Relaxed point defects in Ni3Ga3Ge4 (Im-3m)

Each is one defect in a periodic cell, named by the atoms that it adds and removes. Nearby atoms may have rearranged, and its site needn't be the most stable one. Unless it was free, the lattice is the bulk crystal's, which may come from another functional.

One interstitial H atom (Ga6Ge8HNi6), relaxed in r2SCAN with the lattice free:
21
Lattice="-4.2372 -4.2637 -4.1942 4.1965 -4.222 -4.1953 4.1953 -4.2662 4.2385" pbc="T T T"
Ge -1.336 -7.113 -7.022
Ge 1.401 -7.084 -6.955
Ge 2.791 -11.351 -5.52
Ni -0.008 -8.494 -5.471
Ga 2.106 -8.498 -4.19
Ga 0.012 -6.38 -4.194
Ni -1.326 -4.238 -4.168
Ni 1.35 -4.23 -4.154
Ni 0.004 -8.504 -2.794
Ge -2.818 -5.651 -2.783
Ge 2.863 -5.62 -2.788
Ga -0.042 -4.374 -2.075
Ga 4.261 -8.493 -2.032
Ge 1.518 -9.73 -1.444
Ge 1.407 -7.019 -1.333
Ge -1.337 -1.388 -1.344
H 1.128 -2.987 -1.044
Ni 0.024 -2.931 0.048
Ga 4.266 -6.382 0.062
Ni 0.012 -5.621 0.063
Ga 2.148 -4.375 0.117
